Relaxed structures from a DFT study of CHCHCC adsorbed on Al/Ir-terminated IrAl(110)

They can include metastable forms and reference structures, such as a clean host or a free molecule. Learned potentials proposed many of the starting structures, and made any amorphous part.

A slab (Al32C4H2Ir32), relaxed in rev-vdW-DF2 with the first 32 atoms held:
70
Lattice="10.4141 0 0 -3.4714 9.8185 0 0 0 22.5" pbc="T T F"
Ir 0.868 1.227 6
Al 3.471 1.227 6
Ir 6.075 1.227 6
Al 8.678 1.227 6
Al 0 3.682 6
Ir 2.603 3.682 6
Al 5.207 3.682 6
Ir 7.81 3.682 6
Ir -0.868 6.136 6
Al 1.736 6.136 6
Ir 4.339 6.136 6
Al 6.943 6.136 6
Al -1.736 8.591 6
Ir 0.868 8.591 6
Al 3.471 8.591 6
Ir 6.075 8.591 6
Al 0 0 8.126
Ir 2.603 0 8.126
Al 5.207 0 8.126
Ir 7.81 0 8.126
Ir -0.868 2.455 8.126
Al 1.736 2.455 8.126
Ir 4.339 2.455 8.126
Al 6.943 2.455 8.126
Al -1.736 4.909 8.126
Ir 0.868 4.909 8.126
Al 3.471 4.909 8.126
Ir 6.075 4.909 8.126
Ir -2.603 7.364 8.126
Al 0 7.364 8.126
Ir 2.603 7.364 8.126
Al 5.207 7.364 8.126
Ir 0.865 1.224 10.2
Al 3.476 1.233 10.239
Ir 6.085 1.219 10.195
Ir 2.583 3.682 10.211
Ir 7.819 3.676 10.194
Ir -0.863 6.14 10.241
Ir 4.33 6.163 10.222
Ir 0.897 8.579 10.215
Ir 6.119 8.566 10.223
Al 8.687 1.213 10.258
Al -0.002 3.67 10.289
Al 5.199 3.671 10.261
Al 1.738 6.124 10.274
Al 6.945 6.126 10.277
Al -1.741 8.604 10.295
Al 3.493 8.597 10.274
Ir 7.832 0 12.272
Ir 2.646 0.083 12.266
Ir 4.349 2.41 12.275
Ir 9.528 2.41 12.284
Ir 0.957 4.848 12.338
Ir 6.076 4.851 12.258
Al -0.106 7.52 12.342
Ir 2.656 7.231 12.386
Ir 7.751 7.308 12.397
Al 3.552 4.807 12.518
Al 8.679 4.824 12.493
Al 5.212 7.36 12.509
Al -3.435 9.793 12.533
Al 1.781 9.811 12.493
Al 6.933 2.425 12.55
Al 1.727 2.452 12.565
C 1.357 6.723 13.752
C 0.229 6.137 14.057
C -2.198 6.43 14.234
C -1.007 6.021 14.786
H 7.35 6.256 14.883
H -0.971 5.565 15.783

A slab (Al32C4H2Ir32), relaxed in rev-vdW-DF2 with the first 32 atoms held:
70
Lattice="10.4141 0 0 -3.4714 9.8185 0 0 0 22.5" pbc="T T F"
Ir 0.868 1.227 6
Al 3.471 1.227 6
Ir 6.075 1.227 6
Al 8.678 1.227 6
Al 0 3.682 6
Ir 2.603 3.682 6
Al 5.207 3.682 6
Ir 7.81 3.682 6
Ir -0.868 6.136 6
Al 1.736 6.136 6
Ir 4.339 6.136 6
Al 6.943 6.136 6
Al -1.736 8.591 6
Ir 0.868 8.591 6
Al 3.471 8.591 6
Ir 6.075 8.591 6
Al 0 0 8.126
Ir 2.603 0 8.126
Al 5.207 0 8.126
Ir 7.81 0 8.126
Ir -0.868 2.455 8.126
Al 1.736 2.455 8.126
Ir 4.339 2.455 8.126
Al 6.943 2.455 8.126
Al -1.736 4.909 8.126
Ir 0.868 4.909 8.126
Al 3.471 4.909 8.126
Ir 6.075 4.909 8.126
Ir -2.603 7.364 8.126
Al 0 7.364 8.126
Ir 2.603 7.364 8.126
Al 5.207 7.364 8.126
Ir 0.885 1.212 10.201
Ir 6.028 1.237 10.221
Al 8.68 1.22 10.248
Ir 2.644 3.659 10.214
Ir 7.819 3.663 10.171
Ir 4.367 6.131 10.237
Al 6.968 6.149 10.246
Ir -0.88 6.168 10.225
Ir 0.854 8.598 10.213
Ir 6.099 8.569 10.228
Al 3.474 1.219 10.324
Al 0.008 3.677 10.257
Al 5.214 3.665 10.262
Al 1.74 6.139 10.255
Al -1.733 8.591 10.295
Al 3.458 8.595 10.264
Ir 6.279 4.785 12.226
Ir 7.823 0.022 12.252
Ir -0.822 2.41 12.267
Ir 0.909 4.881 12.253
Ir 2.582 7.351 12.27
Ir -0.88 9.783 12.322
Ir 4.447 2.567 12.443
Ir 7.799 7.208 12.428
Al 5.22 0.017 12.516
Al 1.758 2.433 12.462
Al 7.025 2.397 12.531
Al -1.598 4.822 12.509
Al 3.445 4.947 12.509
Al -0.003 7.327 12.547
Al 5.082 7.473 12.507
Al 6.946 9.781 12.504
C 6.441 6.465 13.766
C 5.682 5.447 14.141
C 4.2 3.479 14.293
C 4.756 4.643 14.849
H 3.505 2.983 14.984
H 4.47 4.937 15.866

A slab (Al32C4H2Ir32), relaxed in rev-vdW-DF2 with the first 32 atoms held:
70
Lattice="10.4141 0 0 -3.4714 9.8185 0 0 0 22.5" pbc="T T F"
Ir 0.868 1.227 6
Al 3.471 1.227 6
Ir 6.075 1.227 6
Al 8.678 1.227 6
Al 0 3.682 6
Ir 2.603 3.682 6
Al 5.207 3.682 6
Ir 7.81 3.682 6
Ir -0.868 6.136 6
Al 1.736 6.136 6
Ir 4.339 6.136 6
Al 6.943 6.136 6
Al -1.736 8.591 6
Ir 0.868 8.591 6
Al 3.471 8.591 6
Ir 6.075 8.591 6
Al 0 0 8.126
Ir 2.603 0 8.126
Al 5.207 0 8.126
Ir 7.81 0 8.126
Ir -0.868 2.455 8.126
Al 1.736 2.455 8.126
Ir 4.339 2.455 8.126
Al 6.943 2.455 8.126
Al -1.736 4.909 8.126
Ir 0.868 4.909 8.126
Al 3.471 4.909 8.126
Ir 6.075 4.909 8.126
Ir -2.603 7.364 8.126
Al 0 7.364 8.126
Ir 2.603 7.364 8.126
Al 5.207 7.364 8.126
Ir 0.851 1.229 10.217
Ir 6.076 1.237 10.198
Ir 2.612 3.671 10.197
Al 1.739 6.145 10.237
Ir 4.35 6.12 10.195
Ir -0.886 6.16 10.199
Ir 0.858 8.597 10.196
Ir 6.103 8.574 10.22
Al 3.467 1.223 10.269
Al 8.685 1.219 10.276
Al 0.014 3.672 10.273
Al 5.2 3.686 10.296
Ir 7.803 3.686 10.27
Al 6.936 6.126 10.303
Al -1.733 8.6 10.281
Al 3.459 8.595 10.265
Ir 0.933 4.943 12.24
Ir 7.794 0.003 12.271
Ir -0.749 2.359 12.349
Ir 4.343 2.43 12.292
Ir 2.547 7.357 12.27
Ir -0.858 9.803 12.285
Al 6.915 2.439 12.449
Al -1.586 4.917 12.375
Ir 5.932 5.036 12.432
Ir 7.773 7.235 12.437
Al 5.072 7.428 12.421
Al 1.784 2.452 12.522
Al 6.966 9.739 12.526
Al 3.442 4.906 12.557
Al -0.028 7.365 12.555
Al 1.733 9.797 12.553
C 8.66 3.242 13.821
C 6.767 6.392 14.046
C 7.825 4.103 14.233
C 6.781 5.023 14.521
H 6.08 7.002 14.659
H 6.098 4.756 15.335

A slab (Al32C4H2Ir32), relaxed in rev-vdW-DF2 with the first 32 atoms held:
70
Lattice="10.4141 0 0 -3.4714 9.8185 0 0 0 22.5" pbc="T T F"
Ir 0.868 1.227 6
Al 3.471 1.227 6
Ir 6.075 1.227 6
Al 8.678 1.227 6
Al 0 3.682 6
Ir 2.603 3.682 6
Al 5.207 3.682 6
Ir 7.81 3.682 6
Ir -0.868 6.136 6
Al 1.736 6.136 6
Ir 4.339 6.136 6
Al 6.943 6.136 6
Al -1.736 8.591 6
Ir 0.868 8.591 6
Al 3.471 8.591 6
Ir 6.075 8.591 6
Al 0 0 8.126
Ir 2.603 0 8.126
Al 5.207 0 8.126
Ir 7.81 0 8.126
Ir -0.868 2.455 8.126
Al 1.736 2.455 8.126
Ir 4.339 2.455 8.126
Al 6.943 2.455 8.126
Al -1.736 4.909 8.126
Ir 0.868 4.909 8.126
Al 3.471 4.909 8.126
Ir 6.075 4.909 8.126
Ir -2.603 7.364 8.126
Al 0 7.364 8.126
Ir 2.603 7.364 8.126
Al 5.207 7.364 8.126
Ir 0.895 1.201 10.22
Ir 6.094 1.209 10.22
Ir 2.642 3.665 10.226
Ir 7.815 3.694 10.189
Ir -0.876 6.141 10.203
Al 1.73 6.115 10.246
Ir 4.339 6.139 10.202
Ir 0.817 8.591 10.186
Ir 6.019 8.632 10.25
Al 3.471 1.231 10.299
Al 8.699 1.254 10.27
Al 0.019 3.685 10.261
Al 5.221 3.69 10.288
Al 6.937 6.158 10.253
Al -1.77 8.584 10.303
Al 3.457 8.571 10.281
Ir -0.843 2.499 12.268
Ir 4.355 2.46 12.334
Ir 0.873 4.919 12.279
Ir 6.093 4.98 12.278
Ir 2.553 7.295 12.252
Ir 7.767 7.348 12.289
Al 1.627 9.641 12.316
Ir 2.569 0.091 12.437
Ir 7.762 0.053 12.379
Al 7.017 2.645 12.438
Al 10.39 0.006 12.509
Al 1.728 2.515 12.529
Al -0.061 7.338 12.515
Al 5.161 7.386 12.527
Al -1.711 4.944 12.572
Al 3.491 4.894 12.556
C 6.495 0.783 13.659
C 5.257 1.229 13.95
C 3.099 0.22 14.431
C 4.241 0.795 14.912
H -1.05 9.608 15.178
H 4.479 0.826 15.981

A slab (Al32C4H2Ir32), relaxed in rev-vdW-DF2 with the first 32 atoms held:
70
Lattice="10.4141 0 0 -3.4714 9.8185 0 0 0 22.5" pbc="T T F"
Ir 0.868 1.227 6
Al 3.471 1.227 6
Ir 6.075 1.227 6
Al 8.678 1.227 6
Al 0 3.682 6
Ir 2.603 3.682 6
Al 5.207 3.682 6
Ir 7.81 3.682 6
Ir -0.868 6.136 6
Al 1.736 6.136 6
Ir 4.339 6.136 6
Al 6.943 6.136 6
Al -1.736 8.591 6
Ir 0.868 8.591 6
Al 3.471 8.591 6
Ir 6.075 8.591 6
Al 0 0 8.126
Ir 2.603 0 8.126
Al 5.207 0 8.126
Ir 7.81 0 8.126
Ir -0.868 2.455 8.126
Al 1.736 2.455 8.126
Ir 4.339 2.455 8.126
Al 6.943 2.455 8.126
Al -1.736 4.909 8.126
Ir 0.868 4.909 8.126
Al 3.471 4.909 8.126
Ir 6.075 4.909 8.126
Ir -2.603 7.364 8.126
Al 0 7.364 8.126
Ir 2.603 7.364 8.126
Al 5.207 7.364 8.126
Ir 0.896 1.207 10.193
Ir 6.072 1.221 10.204
Ir 2.607 3.682 10.202
Ir 7.814 3.68 10.191
Ir -0.862 6.142 10.204
Ir 4.322 6.149 10.201
Ir 0.844 8.608 10.248
Ir 6.076 8.588 10.202
Al 3.477 1.238 10.295
Al 8.687 1.233 10.262
Al -0.003 3.671 10.262
Al 5.214 3.689 10.267
Al 1.734 6.139 10.273
Al 6.939 6.128 10.267
Al -1.744 8.583 10.295
Al 3.469 8.592 10.273
Ir 7.821 0.021 12.261
Ir -0.865 2.453 12.272
Ir 4.374 2.476 12.284
Ir 0.852 4.891 12.261
Ir 6.096 4.894 12.278
Ir 2.713 7.286 12.313
Ir 7.801 7.323 12.284
Ir 2.539 0.045 12.419
Al 5.194 0.009 12.508
Al 10.389 0.002 12.483
Al 1.725 2.477 12.483
Al 6.968 2.47 12.548
Al 3.504 4.883 12.519
Al 8.673 4.88 12.548
Al 5.242 7.342 12.519
Al -0.013 7.372 12.508
C 1.715 7.989 13.883
C 2.513 0.061 14.479
C 0.969 8.515 14.746
H 1.724 0.619 15.001
C -0.073 9.251 15.32
H -0.173 9.321 16.406
